Relaxed point defects in BaGaSbO (P63mc)

Each is one defect in a periodic cell, named by the atoms that it adds and removes. Nearby atoms may have rearranged, and its site needn't be the most stable one. Unless it was free, the lattice is the bulk crystal's, which may come from another functional.

One O vacancy (Ba14Ga14O13Sb14, charge +2), loosely relaxed in r2SCAN+rVV10:
55
Lattice="2.1601 11.2242 0 -8.6404 7.4828 0 -2.1601 3.7414 12.7073" pbc="T T T"
O -2.152 3.747 0.753
O -4.316 7.482 0.762
O 0 7.491 0.754
O -2.158 11.187 0.764
O -6.498 11.251 0.766
O -4.282 14.974 0.764
Ga -2.211 3.772 2.612
Ga 0.022 7.438 2.614
Ga -4.26 7.537 2.622
Ga -6.415 11.254 2.625
Ga -2.184 11.257 2.625
Ga -4.31 14.919 2.623
Ga -6.475 18.714 3.174
Sb -6.438 6.21 3.563
Sb -2.164 6.233 3.635
Sb -0.049 9.94 3.574
Sb -8.65 10.03 3.563
Sb -4.319 9.981 3.649
Sb -6.484 13.714 3.636
Sb -2.165 13.713 3.642
Ba -4.315 4.971 6.409
Ba -6.477 8.728 6.414
Ba -2.179 8.727 6.418
Ba -8.654 12.482 6.411
Ba -4.338 12.467 6.407
Ba -0.019 12.474 6.399
Ba -6.491 16.202 6.415
O -2.157 3.734 7.157
O -4.322 7.463 7.172
O -6.505 11.217 7.174
O -2.166 11.23 7.17
O -8.653 14.964 7.169
O -4.32 14.966 7.161
O -6.492 18.712 7.154
Ga -2.169 3.727 9.016
Ga -4.308 7.458 9.032
Ga -6.519 11.201 9.033
Ga -2.174 11.237 9.029
Ga -8.652 14.965 9.03
Ga -4.339 14.965 9.022
Ga -6.498 18.694 9.017
Sb -6.463 8.707 9.981
Sb -2.153 8.755 10.007
Sb -8.661 12.47 10.017
Sb -4.34 12.471 9.986
Sb 0.01 12.493 10.015
Sb -6.479 16.218 9.996
Sb -2.136 16.193 10.018
Ba -2.154 6.397 12.648
Ba -2.277 13.646 12.648
Ba -8.493 9.905 12.653
Ba -4.313 9.983 12.689
Ba -6.504 13.731 12.696
Ba -4.302 17.428 12.695
Ba -8.612 17.489 12.691

One O vacancy (Ba14Ga14O13Sb14, charge +1, atomic moments summing to 0.4 μB), loosely relaxed in r2SCAN+rVV10:
55
Lattice="2.1601 11.2242 0 -8.6404 7.4828 0 -2.1601 3.7414 12.7073" pbc="T T T"
Ba 0.006 2.61 0
Ba -6.368 6.182 0.004
Ba -2.153 6.24 0.018
Ba -0.089 9.926 0.007
Ba -4.339 9.984 0.025
Ba -6.46 13.743 0.019
Ba -2.143 13.699 0.023
O -2.148 3.747 0.781
O -4.314 7.478 0.789
O -0.002 7.492 0.785
O -6.496 11.248 0.783
O -2.164 11.196 0.786
O -4.288 14.972 0.783
Ga -2.159 3.756 2.648
Ga -6.461 11.245 2.65
Ga -4.298 7.503 2.657
Ga 0.015 7.477 2.653
Ga -2.164 11.23 2.654
Ga -4.297 14.959 2.65
Ga -6.471 18.721 2.663
Sb -6.489 6.234 3.599
Sb -2.162 6.234 3.626
Sb -8.644 9.978 3.598
Sb -4.332 9.977 3.645
Sb -0.001 9.974 3.605
Sb -6.478 13.722 3.633
Sb -2.159 13.711 3.63
Ba -4.323 4.977 6.39
Ba -6.491 8.722 6.392
Ba -2.174 8.729 6.403
Ba -8.649 12.473 6.391
Ba -4.333 12.468 6.398
Ba -0.006 12.469 6.375
Ba -6.489 16.215 6.387
O -2.161 3.735 7.153
O -4.326 7.47 7.162
O -6.496 11.217 7.163
O -2.16 11.227 7.162
O -8.647 14.962 7.156
O -4.325 14.966 7.156
O -6.493 18.71 7.156
Ga -2.17 3.727 9.013
Ga -4.323 7.465 9.023
Ga -6.507 11.202 9.024
Ga -2.17 11.228 9.024
Ga -8.65 14.961 9.018
Ga -4.34 14.963 9.018
Ga -6.497 18.698 9.018
Sb -6.471 8.716 10.004
Sb -2.153 8.74 10.002
Sb -8.651 12.469 10.005
Sb -4.329 12.473 9.99
Sb 0.008 12.488 10.016
Sb -6.48 16.217 9.995
Sb -2.143 16.199 10.005

One Sb vacancy (Ba14Ga14O14Sb13, charge +3), loosely relaxed in r2SCAN+rVV10:
55
Lattice="2.1601 11.2242 0 -8.6404 7.4828 0 -2.1601 3.7414 12.7073" pbc="T T T"
Ba 0.011 2.501 0.032
O -4.287 7.452 0.723
O 0.007 7.516 0.71
O -2.188 11.224 0.725
O -4.328 14.979 0.8
O -2.141 3.715 0.871
O -6.484 11.219 0.876
O -6.474 18.733 0.859
Ga 0.004 7.479 2.541
Ga -2.609 4.007 2.585
Ga -4.301 7.48 2.558
Ga -2.141 11.243 2.559
Ga -6.002 11.486 2.592
Ga -4.342 14.999 2.64
Ga -6.476 18.208 2.584
Sb -6.408 6.257 3.691
Sb -2.141 6.315 3.681
Sb -4.24 9.904 3.681
Sb -0.073 9.958 3.674
Sb -2.227 13.672 3.682
Sb -6.537 13.782 3.69
Ba -8.652 12.51 6.448
Ba -6.474 16.233 6.448
Ba -4.319 4.971 6.451
Ba -6.457 8.713 6.451
Ba -2.163 8.728 6.498
Ba -4.354 12.468 6.463
Ba -0.053 12.451 6.453
O -2.14 3.72 7.132
O -6.525 11.207 7.141
O -6.491 18.747 7.135
O -4.333 7.473 7.165
O -2.176 11.227 7.189
O -8.626 14.966 7.163
O -4.321 14.965 7.163
Ga -2.167 3.728 9.004
Ga -4.331 7.463 9.033
Ga -6.513 11.209 9.014
Ga -8.637 14.961 9.03
Ga -4.325 14.961 9.028
Ga -6.498 18.718 9.007
Ga -2.183 11.216 9.057
Sb -6.474 8.725 10.002
Sb -2.152 8.709 10.03
Sb -8.656 12.472 10.009
Sb -4.335 12.476 10.001
Sb 0.005 12.487 10.005
Sb -6.47 16.235 9.999
Sb -2.138 16.214 10.012
Ba -8.608 9.974 12.624
Ba -4.281 9.986 12.599
Ba -6.47 13.683 12.607
Ba -2.187 13.741 12.604
Ba -8.638 17.494 12.622
Ba -4.348 17.452 12.623

One Sb vacancy (Ba14Ga14O14Sb13, charge -3), relaxed in r2SCAN+rVV10:
55
Lattice="2.1601 11.2242 0 -8.6404 7.4828 0 -2.1601 3.7414 12.7073" pbc="T T T"
Ba -6.461 6.233 0.112
Ba -0.01 9.961 0.113
Ba -4.36 10.002 0.179
Ba -6.478 13.667 0.2
Ba -2.121 6.113 0.263
Ba -2.053 13.756 0.26
O -6.477 18.686 0.583
O -6.605 11.154 0.828
O -4.271 7.489 0.865
O -0.013 7.467 0.893
O -2.176 11.252 0.887
O -4.305 14.963 0.866
O -1.929 3.585 1.018
Ga -8.623 8.063 2.472
Ga -7.015 10.904 2.734
Ga -4.284 7.521 2.769
Ga -0.013 7.524 2.804
Ga -2.176 11.234 2.793
Ga -4.354 15.006 2.766
Ga -1.564 3.312 2.942
Sb -6.557 6.337 3.606
Sb -4.422 10.044 3.648
Sb 0.095 10.077 3.602
Sb -2.182 6.197 3.694
Sb -6.491 13.691 3.658
Sb -2.192 13.762 3.691
Ba -6.47 8.725 6.241
Ba -2.16 8.753 6.226
Ba -8.657 12.462 6.171
Ba -0.02 12.518 6.199
Ba -4.354 5.004 6.279
Ba -4.338 12.485 6.281
Ba -6.51 16.231 6.263
O -2.158 3.755 7.091
O -4.347 7.523 7.094
O -6.518 11.191 7.065
O -2.123 11.275 7.082
O -8.652 14.933 7.081
O -4.366 14.978 7.102
O -6.492 18.767 7.077
Ga -6.489 11.196 8.928
Ga -2.153 11.258 8.941
Ga -8.647 14.952 8.942
Ga -6.497 18.725 8.942
Ga -2.166 3.744 8.954
Ga -4.333 7.494 8.956
Ga -4.377 14.956 8.961
Sb -8.596 12.464 9.94
Sb -2.195 16.212 9.944
Sb -6.471 8.73 9.995
Sb -2.151 8.77 9.95
Sb -4.329 12.46 9.978
Sb 0.012 12.486 9.983
Sb -6.491 16.243 9.988
Ba -2.142 6.193 12.525

One Sb vacancy (Ba14Ga14O14Sb13, charge +1), relaxed in r2SCAN+rVV10:
55
Lattice="2.1601 11.2242 0 -8.6404 7.4828 0 -2.1601 3.7414 12.7073" pbc="T T T"
Ba -2.154 6.136 0.013
Ba -6.553 6.285 0.009
Ba -0.024 10.014 0.017
Ba -2.167 13.741 0.045
O -2.07 3.61 0.824
O -4.318 7.386 0.786
O -0.033 7.494 0.751
O -2.205 11.233 0.829
O -4.367 15.013 0.805
O -6.546 18.833 0.812
O -6.409 11.233 0.863
Ga -4.319 7.325 2.641
Ga -0.072 7.474 2.601
Ga -6.08 11.406 2.636
Ga -1.928 3.437 2.681
Ga -2.191 11.258 2.69
Ga -4.368 15.061 2.657
Ga -6.623 18.984 2.664
Sb -2.12 6.084 3.627
Sb -6.625 6.361 3.649
Sb -2.178 13.791 3.647
Sb -4.281 9.805 3.677
Sb -0.009 10.001 3.655
Sb -6.547 13.779 3.664
Ba -0.033 12.48 6.332
Ba -4.354 5.002 6.384
Ba -6.485 8.713 6.4
Ba -2.15 8.714 6.422
Ba -8.655 12.491 6.379
Ba -4.313 12.464 6.376
Ba -6.492 16.23 6.428
O -2.165 3.741 7.117
O -4.344 7.498 7.146
O -6.498 11.214 7.1
O -2.141 11.228 7.134
O -4.337 14.954 7.145
O -6.51 18.744 7.137
O -8.637 14.945 7.15
Ga -2.185 3.75 8.986
Ga -4.354 7.475 9.014
Ga -6.486 11.21 8.971
Ga -2.16 11.223 9.001
Ga -4.333 14.949 9.011
Ga -8.649 14.957 9.019
Ga -6.509 18.718 9.008
Sb -6.495 8.745 9.997
Sb -2.161 8.738 9.989
Sb -8.622 12.454 9.973
Sb -4.32 12.457 9.984
Sb -0.006 12.501 9.984
Sb -6.475 16.221 10.009
Sb -2.165 16.219 9.995
Ba -2.084 6.273 12.64
Ba -6.424 13.629 12.696
Ba -8.659 17.504 12.676

One Sb vacancy (Ba14Ga14O14Sb13, charge -1), relaxed in r2SCAN+rVV10:
55
Lattice="2.1601 11.2242 0 -8.6404 7.4828 0 -2.1601 3.7414 12.7073" pbc="T T T"
Ba -2.125 6.154 0.117
Ba -6.532 6.327 0.113
Ba -4.328 9.957 0.146
Ba -0.009 9.994 0.112
Ba -6.462 13.659 0.128
Ba -2.182 13.74 0.107
O -2.069 3.587 0.802
O 0.015 7.474 0.847
O -8.714 7.676 0.813
O -6.538 11.139 0.809
O -4.351 15.056 0.845
O -4.273 7.417 0.853
O -2.172 11.245 0.867
Ga -1.864 3.265 2.655
Ga -4.261 7.408 2.737
Ga 0.044 7.441 2.726
Ga -6.884 10.894 2.706
Ga -4.413 15.094 2.717
Ga -6.693 19.268 2.655
Ga -2.2 11.223 2.756
Sb -2.065 5.982 3.626
Sb -6.642 6.458 3.622
Sb -4.337 9.932 3.649
Sb 0.057 10.022 3.641
Sb -6.445 13.635 3.645
Sb -2.184 13.8 3.645
Ba -4.327 5.012 6.326
Ba -6.445 8.743 6.33
Ba -2.149 8.735 6.306
Ba -8.609 12.502 6.322
Ba -4.299 12.469 6.313
Ba -0.011 12.494 6.274
Ba -6.484 16.226 6.326
O -2.132 3.748 7.09
O -4.32 7.506 7.135
O -6.467 11.217 7.101
O -2.107 11.253 7.103
O -8.636 14.958 7.129
O -4.329 14.969 7.1
O -6.484 18.759 7.102
Ga -2.154 3.741 8.958
Ga -4.322 7.486 9.002
Ga -6.452 11.205 8.966
Ga -2.145 11.268 8.966
Ga -8.643 14.975 8.997
Ga -4.348 14.955 8.962
Ga -6.487 18.726 8.969
Sb -2.174 16.199 9.949
Sb -6.474 8.737 9.997
Sb -2.144 8.796 9.954
Sb -8.59 12.465 9.961
Sb -4.299 12.483 9.997
Sb 0.024 12.492 9.989
Sb -6.465 16.242 9.988
Ba -2.126 6.275 12.482

One Sb vacancy (Ba14Ga14O14Sb13, charge +2, atomic moments summing to 0.4 μB), loosely relaxed in r2SCAN+rVV10:
55
Lattice="2.1601 11.2242 0 -8.6404 7.4828 0 -2.1601 3.7414 12.7073" pbc="T T T"
Ba 0.028 2.499 0.03
O -4.308 7.444 0.734
O -0.014 7.505 0.737
O -2.117 3.697 0.837
O -2.194 11.238 0.767
O -4.35 14.99 0.785
O -6.496 18.737 0.823
O -6.458 11.228 0.872
Ga -4.3 7.428 2.576
Ga -0.031 7.483 2.577
Ga -2.17 11.273 2.613
Ga -6.079 11.436 2.628
Ga -4.351 15.013 2.629
Ga -6.509 18.44 2.617
Ga -2.223 3.757 2.669
Sb -2.15 6.245 3.656
Sb -6.467 6.281 3.681
Sb -4.25 9.859 3.68
Sb -0.064 9.978 3.672
Sb -2.21 13.74 3.665
Sb -6.536 13.797 3.682
Ba -4.332 4.985 6.424
Ba -6.472 8.72 6.421
Ba -8.658 12.497 6.405
Ba -4.338 12.469 6.422
Ba -0.045 12.47 6.39
Ba -6.48 16.23 6.438
Ba -2.161 8.722 6.464
O -2.153 3.733 7.125
O -6.517 11.215 7.128
O -6.5 18.744 7.129
O -4.34 7.485 7.159
O -2.162 11.227 7.165
O -8.631 14.955 7.162
O -4.327 14.962 7.156
Ga -2.172 3.736 8.995
Ga -4.342 7.472 9.026
Ga -6.513 11.212 9
Ga -2.175 11.22 9.033
Ga -8.639 14.958 9.029
Ga -4.331 14.959 9.022
Ga -6.505 18.72 9
Sb -6.482 8.732 9.995
Sb -2.154 8.719 10.005
Sb -8.646 12.482 9.998
Sb -4.332 12.464 9.992
Sb -0.006 12.483 9.995
Sb -6.478 16.232 10.004
Sb -2.147 16.222 10.011
Ba -8.64 9.983 12.649
Ba -6.461 13.678 12.644
Ba -8.65 17.493 12.649
Ba -4.305 9.945 12.658
Ba -2.196 13.739 12.65
Ba -4.331 17.482 12.692

One Sb vacancy (Ba14Ga14O14Sb13, charge -2, atomic moments summing to 0.6 μB), relaxed in r2SCAN+rVV10:
55
Lattice="2.1601 11.2242 0 -8.6404 7.4828 0 -2.1601 3.7414 12.7073" pbc="T T T"
Ba -6.513 6.292 0.146
Ba 0.019 9.986 0.138
Ba -2.144 6.161 0.162
Ba -4.341 9.99 0.157
Ba -6.476 13.662 0.155
Ba -2.137 13.742 0.152
O -0.001 7.463 0.846
O -6.569 11.151 0.833
O -4.337 15.005 0.843
O -6.508 18.841 0.825
O -2.057 3.628 0.853
O -4.289 7.467 0.855
O -2.155 11.239 0.858
Ga 0.004 7.461 2.741
Ga -8.715 8.001 2.711
Ga -6.924 10.925 2.745
Ga -4.368 15.022 2.729
Ga -1.772 3.358 2.75
Ga -4.268 7.478 2.751
Ga -2.166 11.227 2.755
Sb -6.54 6.336 3.647
Sb -4.358 10.006 3.648
Sb 0.061 10 3.637
Sb -2.134 6.098 3.65
Sb -6.473 13.671 3.651
Sb -2.185 13.762 3.652
Ba -6.472 8.739 6.244
Ba -8.632 12.481 6.245
Ba 0 12.493 6.194
Ba -4.336 5.005 6.305
Ba -2.16 8.738 6.27
Ba -4.311 12.474 6.302
Ba -6.495 16.221 6.3
O -2.135 3.734 7.084
O -4.352 7.519 7.102
O -6.492 11.208 7.091
O -2.097 11.264 7.092
O -8.646 14.934 7.101
O -4.341 14.97 7.113
O -6.489 18.759 7.086
Ga -2.153 3.737 8.95
Ga -4.337 7.495 8.966
Ga -6.473 11.207 8.955
Ga -2.141 11.257 8.954
Ga -8.651 14.96 8.966
Ga -4.352 14.955 8.975
Ga -6.494 18.727 8.952
Sb -2.153 8.777 9.936
Sb -8.599 12.465 9.939
Sb -2.169 16.205 9.941
Sb -6.481 8.741 9.981
Sb -4.308 12.468 9.98
Sb 0.019 12.492 9.978
Sb -6.48 16.239 9.972
Ba -2.148 6.249 12.564

One Ba vacancy (Ba13Ga14O14Sb14, charge -2), loosely relaxed in r2SCAN+rVV10:
55
Lattice="2.1601 11.2242 0 -8.6404 7.4828 0 -2.1601 3.7414 12.7073" pbc="T T T"
Ba -2.119 6.214 0.02
Ba -6.453 6.259 0.03
Ba -4.353 9.962 0.02
Ba 0.017 10.022 0.02
Ba -6.506 13.724 0.024
Ba -2.14 13.695 0.024
O -2.447 3.897 0.837
O -4.277 7.475 0.83
O -0.011 7.517 0.829
O -2.175 11.198 0.831
O -6.206 11.395 0.833
O -4.316 14.964 0.793
O -6.456 18.389 0.832
Ga -2.161 3.744 2.626
Ga -6.464 11.24 2.625
Ga -6.454 18.711 2.621
Ga -4.285 7.484 2.689
Ga 0.007 7.519 2.688
Ga -2.164 11.218 2.691
Ga -4.311 14.973 2.653
Sb -8.642 9.977 3.521
Sb -6.466 6.234 3.683
Sb -2.144 6.234 3.693
Sb -4.331 9.961 3.687
Sb -0.008 9.996 3.689
Sb -6.493 13.73 3.677
Sb -2.172 13.707 3.682
Ba -6.493 8.719 6.347
Ba -4.333 12.47 6.341
Ba 0 12.488 6.345
Ba -4.322 4.986 6.371
Ba -2.169 8.725 6.376
Ba -8.652 12.461 6.355
Ba -6.499 16.214 6.36
O -2.162 3.745 7.125
O -4.331 7.482 7.131
O -6.488 11.212 7.093
O -2.155 11.236 7.094
O -8.647 14.952 7.135
O -4.331 14.966 7.094
O -6.491 18.71 7.121
Ga -2.175 3.749 8.997
Ga -4.322 7.476 9.002
Ga -6.52 11.235 8.964
Ga -2.173 11.186 8.963
Ga -8.663 14.951 9.007
Ga -4.292 14.978 8.964
Ga -6.495 18.699 8.991
Sb -4.316 12.478 9.948
Sb -6.473 8.746 9.968
Sb -2.153 8.719 10.005
Sb -8.639 12.485 10.008
Sb -0.007 12.466 9.972
Sb -6.465 16.206 9.972
Sb -2.148 16.233 10.012

One Ga vacancy (Ba14Ga13O14Sb14, charge -3), relaxed in r2SCAN+rVV10:
55
Lattice="2.1601 11.2242 0 -8.6404 7.4828 0 -2.1601 3.7414 12.7073" pbc="T T T"
Ba 0.003 2.422 0.102
Ba -2.141 6.241 0.117
Ba -6.534 6.277 0.096
Ba -4.316 9.977 0.115
Ba 0.074 10.023 0.093
Ba -6.467 13.721 0.12
Ba -2.147 13.728 0.12
O -6.473 18.708 0.108
O -2.185 3.763 0.862
O -4.282 7.499 0.852
O 0.021 7.459 0.857
O -6.456 11.238 0.855
O -2.186 11.245 0.852
O -4.306 14.94 0.853
Ga -2.075 3.727 2.747
Ga -4.369 7.435 2.736
Ga 0.012 7.568 2.741
Ga -6.569 11.217 2.739
Ga -2.108 11.171 2.734
Ga -4.266 15.055 2.737
Sb -6.582 6.292 3.618
Sb -8.657 9.845 3.626
Sb 0.097 10.045 3.624
Sb -2.153 6.24 3.667
Sb -4.362 9.976 3.663
Sb -6.455 13.74 3.67
Sb -2.153 13.686 3.681
Ba -4.358 5.005 6.288
Ba -6.505 8.712 6.286
Ba -2.136 8.747 6.279
Ba -8.656 12.428 6.286
Ba -4.329 12.469 6.334
Ba 0.011 12.47 6.314
Ba -6.491 16.232 6.283
O -2.185 3.743 7.147
O -4.316 7.504 7.098
O -6.478 11.207 7.106
O -2.166 11.228 7.122
O -8.635 14.957 7.095
O -4.345 14.962 7.125
O -6.478 18.698 7.153
Ga -2.183 3.74 9.015
Ga -4.332 7.485 8.958
Ga -6.493 11.218 8.968
Ga -2.163 11.207 8.985
Ga -8.645 14.941 8.956
Ga -4.335 14.966 8.988
Ga -6.495 18.699 9.013
Sb -6.464 8.74 9.997
Sb -2.146 8.721 9.986
Sb -8.615 12.482 9.988
Sb -4.314 12.469 9.998
Sb -0.002 12.458 10.006
Sb -6.485 16.206 10.005
Sb -2.18 16.241 9.986

One Ga vacancy (Ba14Ga13O14Sb14, charge -2, atomic moments summing to 0.5 μB), relaxed in r2SCAN+rVV10:
55
Lattice="2.1601 11.2242 0 -8.6404 7.4828 0 -2.1601 3.7414 12.7073" pbc="T T T"
Ba 0.012 2.42 0.04
Ba -2.138 6.228 0.091
Ba -6.533 6.283 0.051
Ba -4.294 9.963 0.095
Ba 0.082 10.037 0.074
Ba -6.493 13.708 0.092
Ba -2.184 13.73 0.089
O -8.621 7.495 0.155
O -2.185 3.727 0.824
O -6.446 11.219 0.841
O -4.351 14.956 0.842
O -4.273 7.48 0.858
O 0.01 7.474 0.854
O -2.18 11.257 0.854
Ga -2.103 3.661 2.69
Ga -4.351 7.412 2.729
Ga -0.004 7.582 2.726
Ga -6.531 11.177 2.71
Ga -2.108 11.187 2.725
Ga -4.348 15.062 2.709
Sb -6.619 6.361 3.624
Sb -8.628 9.808 3.633
Sb 0.143 10.102 3.616
Sb -2.116 6.179 3.677
Sb -4.329 9.959 3.657
Sb -6.494 13.722 3.674
Sb -2.187 13.735 3.675
Ba -4.343 5.008 6.328
Ba -6.487 8.72 6.347
Ba -2.128 8.748 6.292
Ba -6.493 16.232 6.325
Ba -8.65 12.446 6.355
Ba -4.328 12.471 6.363
Ba -0.001 12.47 6.351
O -4.3 7.504 7.104
O -6.476 11.216 7.127
O -2.167 11.224 7.125
O -8.636 14.959 7.114
O -4.339 14.969 7.125
O -6.479 18.706 7.149
O -2.181 3.744 7.152
Ga -2.183 3.736 9.023
Ga -4.322 7.486 8.966
Ga -6.487 11.222 8.992
Ga -2.165 11.21 8.989
Ga -8.648 14.95 8.977
Ga -4.337 14.965 8.99
Ga -6.495 18.703 9.011
Sb -6.462 8.737 9.993
Sb -2.148 8.729 9.983
Sb -8.617 12.483 9.99
Sb -4.308 12.475 10.003
Sb -0.002 12.457 9.999
Sb -6.483 16.211 10.002
Sb -2.181 16.24 9.974

One interstitial O atom (Ba14Ga14O15Sb14, charge -2), relaxed in r2SCAN+rVV10:
57
Lattice="2.1601 11.2242 0 -8.6404 7.4828 0 -2.1601 3.7414 12.7073" pbc="T T T"
Ba 0.148 2.448 0.079
Ba -2.084 6.171 0.118
Ba -4.473 9.957 0.089
Ba -0.101 9.951 0.116
Ba -2.109 13.687 0.103
Ba -6.467 13.841 0.091
O -4.155 7.397 0.716
O -6.626 18.594 0.702
O -4.248 14.99 0.808
O -2.089 3.659 0.856
O 0.006 7.485 0.902
O -2.265 11.207 0.861
O -6.502 11.443 0.861
O -6.477 8.481 1.445
Ga -8.066 7.743 2.381
Ga -4.882 7.761 2.394
Ga -2.112 3.778 2.728
Ga -2.147 11.17 2.734
Ga -6.502 11.307 2.725
Ga -4.268 14.94 2.672
Ga -0.047 7.53 2.789
Sb -2.245 6.27 3.645
Sb 0.072 10.052 3.648
Sb -8.642 9.967 3.696
Sb -4.37 10.012 3.689
Sb -2.145 13.692 3.668
Sb -6.465 13.785 3.691
Sb -4.321 17.345 3.741
Ba -2.155 8.724 6.292
Ba -8.665 12.475 6.307
Ba -4.304 4.982 6.366
Ba -6.483 8.707 6.354
Ba -0.016 12.441 6.357
Ba -4.337 12.482 6.36
Ba -6.505 16.22 6.374
O -2.159 3.717 7.137
O -4.313 7.475 7.136
O -6.488 11.206 7.11
O -2.188 11.212 7.136
O -8.647 14.964 7.13
O -4.324 14.973 7.15
O -6.486 18.708 7.154
Ga -2.173 3.723 8.999
Ga -4.312 7.468 8.996
Ga -6.491 11.203 8.971
Ga -2.199 11.203 8.996
Ga -8.651 14.965 8.988
Ga -4.327 14.957 9.012
Ga -6.496 18.7 9.016
Sb -8.63 12.476 9.941
Sb -6.454 8.722 9.995
Sb -2.141 8.724 10.008
Sb -4.338 12.463 10.008
Sb -0.023 12.469 9.994
Sb -6.478 16.211 10.02
Sb -2.145 16.215 10.016
Ba -8.618 10.024 12.635

One interstitial O atom (Ba14Ga14O15Sb14, charge -1, atomic moments summing to 0.5 μB), relaxed in r2SCAN+rVV10:
57
Lattice="2.1601 11.2242 0 -8.6404 7.4828 0 -2.1601 3.7414 12.7073" pbc="T T T"
Ba -6.471 13.829 0.049
Ba 0.145 2.445 0.05
Ba -2.102 6.173 0.076
Ba -4.45 9.952 0.063
Ba -0.098 9.951 0.069
Ba -2.144 13.679 0.058
O -6.637 18.589 0.689
O -2.117 3.653 0.794
O -4.146 7.389 0.799
O -2.261 11.206 0.836
O -6.48 11.429 0.834
O -4.269 14.999 0.8
O -0.002 7.476 0.858
O -6.528 8.498 1.45
Ga -8.129 7.728 2.38
Ga -4.986 7.821 2.393
Ga -2.172 3.725 2.646
Ga -0.023 7.537 2.726
Ga -2.135 11.161 2.699
Ga -6.504 11.284 2.685
Ga -4.299 14.946 2.656
Sb 0.092 10.056 3.636
Sb -2.12 6.186 3.689
Sb -8.66 10.017 3.694
Sb -4.343 10.026 3.714
Sb -2.164 13.695 3.667
Sb -6.474 13.757 3.701
Sb -4.314 17.361 3.763
Ba -2.146 8.735 6.325
Ba -4.301 4.984 6.393
Ba -6.473 8.713 6.376
Ba -8.628 12.469 6.395
Ba -4.325 12.483 6.395
Ba -0.009 12.456 6.372
Ba -6.496 16.22 6.393
O -4.303 7.482 7.144
O -6.468 11.203 7.142
O -2.174 11.22 7.15
O -8.642 14.968 7.147
O -2.152 3.727 7.152
O -4.319 14.976 7.16
O -6.482 18.714 7.157
Ga -2.172 3.726 9.014
Ga -4.306 7.472 9.005
Ga -6.478 11.196 9.006
Ga -2.185 11.21 9.011
Ga -8.647 14.968 9.006
Ga -4.323 14.962 9.022
Ga -6.495 18.704 9.019
Sb -6.455 8.713 10.004
Sb -2.143 8.73 10.011
Sb -8.625 12.474 9.965
Sb -4.328 12.466 10.011
Sb -0.015 12.473 9.994
Sb -6.472 16.216 10.02
Sb -2.143 16.22 10.014
Ba -8.629 10.021 12.631

One interstitial Sb atom (Ba14Ga14O14Sb15, charge +1), loosely relaxed in r2SCAN+rVV10:
57
Lattice="2.1601 11.2242 0 -8.6404 7.4828 0 -2.1601 3.7414 12.7073" pbc="T T T"
Ba -6.59 13.646 0.121
O -2.513 3.476 0.401
O -2.154 11.151 0.746
O -4.305 7.389 0.757
O -4.459 14.967 0.79
O -6.444 18.737 0.75
O -0.052 7.555 0.886
O -6.343 11.126 0.902
Ga -2.609 3.371 2.226
Ga -4.348 7.413 2.597
Ga -2.095 11.175 2.588
Ga -4.38 15.017 2.635
Ga -6.413 18.72 2.591
Sb -0.476 4.647 2.671
Ga 0.07 7.708 2.725
Ga -6.109 11.158 2.742
Sb -2.337 13.644 3.639
Sb -6.474 6.25 3.673
Sb -4.06 9.851 3.722
Sb 0.081 10.139 3.681
Sb -6.428 13.713 3.711
Sb -2.164 6.509 3.873
Sb -8.207 9.8 3.878
Ba -4.322 4.942 6.421
Ba -8.622 12.417 6.444
Ba 0.025 12.464 6.411
Ba -6.482 16.178 6.396
Ba -6.379 8.656 6.546
Ba -2.11 8.766 6.537
Ba -4.34 12.428 6.46
O -2.159 3.709 7.155
O -4.229 7.417 7.224
O -6.468 11.172 7.216
O -2.14 11.262 7.206
O -8.629 14.91 7.155
O -4.33 14.93 7.168
O -6.457 18.672 7.16
Ga -2.184 3.683 9.021
Ga -8.672 14.882 9.013
Ga -4.346 14.931 9.032
Ga -6.491 18.655 9.021
Ga -4.294 7.414 9.089
Ga -6.493 11.169 9.077
Ga -2.159 11.227 9.067
Sb -6.472 8.681 10.038
Sb -2.129 8.711 10.037
Sb -8.659 12.427 10.032
Sb -4.318 12.441 10.043
Sb 0.026 12.435 10.034
Sb -6.551 16.14 9.958
Sb -2.154 16.154 10.033
Ba -4.638 17.3 12.525
Ba -2.144 6.228 12.676
Ba -8.65 9.936 12.674
Ba -4.32 9.911 12.686
Ba -6.442 13.617 12.684
Ba -2.13 13.733 12.69

One interstitial Sb atom (Ba14Ga14O14Sb15, charge +3), loosely relaxed in r2SCAN+rVV10:
57
Lattice="2.1601 11.2242 0 -8.6404 7.4828 0 -2.1601 3.7414 12.7073" pbc="T T T"
O -2.149 3.704 0.692
O -0.001 7.46 0.711
O -2.175 11.221 0.689
O -4.295 14.959 0.686
O -4.247 7.422 0.885
O -6.488 11.298 0.888
O -6.555 18.63 0.896
Sb -6.506 8.672 2.232
Ga -2.182 3.675 2.518
Ga 0.015 7.463 2.541
Ga -2.184 11.295 2.515
Ga -4.23 14.954 2.511
Ga -3.943 7.358 2.693
Ga -6.445 11.559 2.701
Ga -6.818 18.508 2.719
Sb -2.156 13.709 3.598
Sb -1.964 6.056 3.683
Sb -6.498 6.203 3.668
Sb -8.663 9.947 3.688
Sb -0.259 9.86 3.683
Sb -4.279 9.954 3.657
Sb -6.434 13.944 3.692
Ba -4.305 4.949 6.428
Ba -0.037 12.438 6.422
Ba -4.323 12.474 6.425
Ba -6.487 8.71 6.455
Ba -2.188 8.666 6.49
Ba -8.607 12.451 6.471
Ba -6.518 16.226 6.479
O -2.136 3.711 7.143
O -4.333 14.967 7.143
O -4.346 7.429 7.162
O -6.455 11.205 7.152
O -2.186 11.184 7.154
O -8.647 14.932 7.185
O -6.503 18.718 7.157
Ga -2.165 3.71 9.005
Ga -4.339 7.431 9.025
Ga -6.469 11.197 9.014
Ga -2.189 11.191 9.015
Ga -8.653 14.937 9.047
Ga -4.337 14.947 9.006
Ga -6.506 18.706 9.02
Sb -6.471 8.716 9.978
Sb -2.164 8.709 9.994
Sb -8.628 12.438 9.996
Sb -4.32 12.464 9.977
Sb -0.018 12.463 9.975
Sb -6.476 16.207 9.978
Sb -2.15 16.174 9.976
Ba -2.189 6.232 12.589
Ba -8.634 9.919 12.581
Ba -4.285 9.938 12.603
Ba -6.456 13.73 12.602
Ba -2.197 13.686 12.611
Ba -4.307 17.445 12.572
Ba -8.634 17.487 12.612
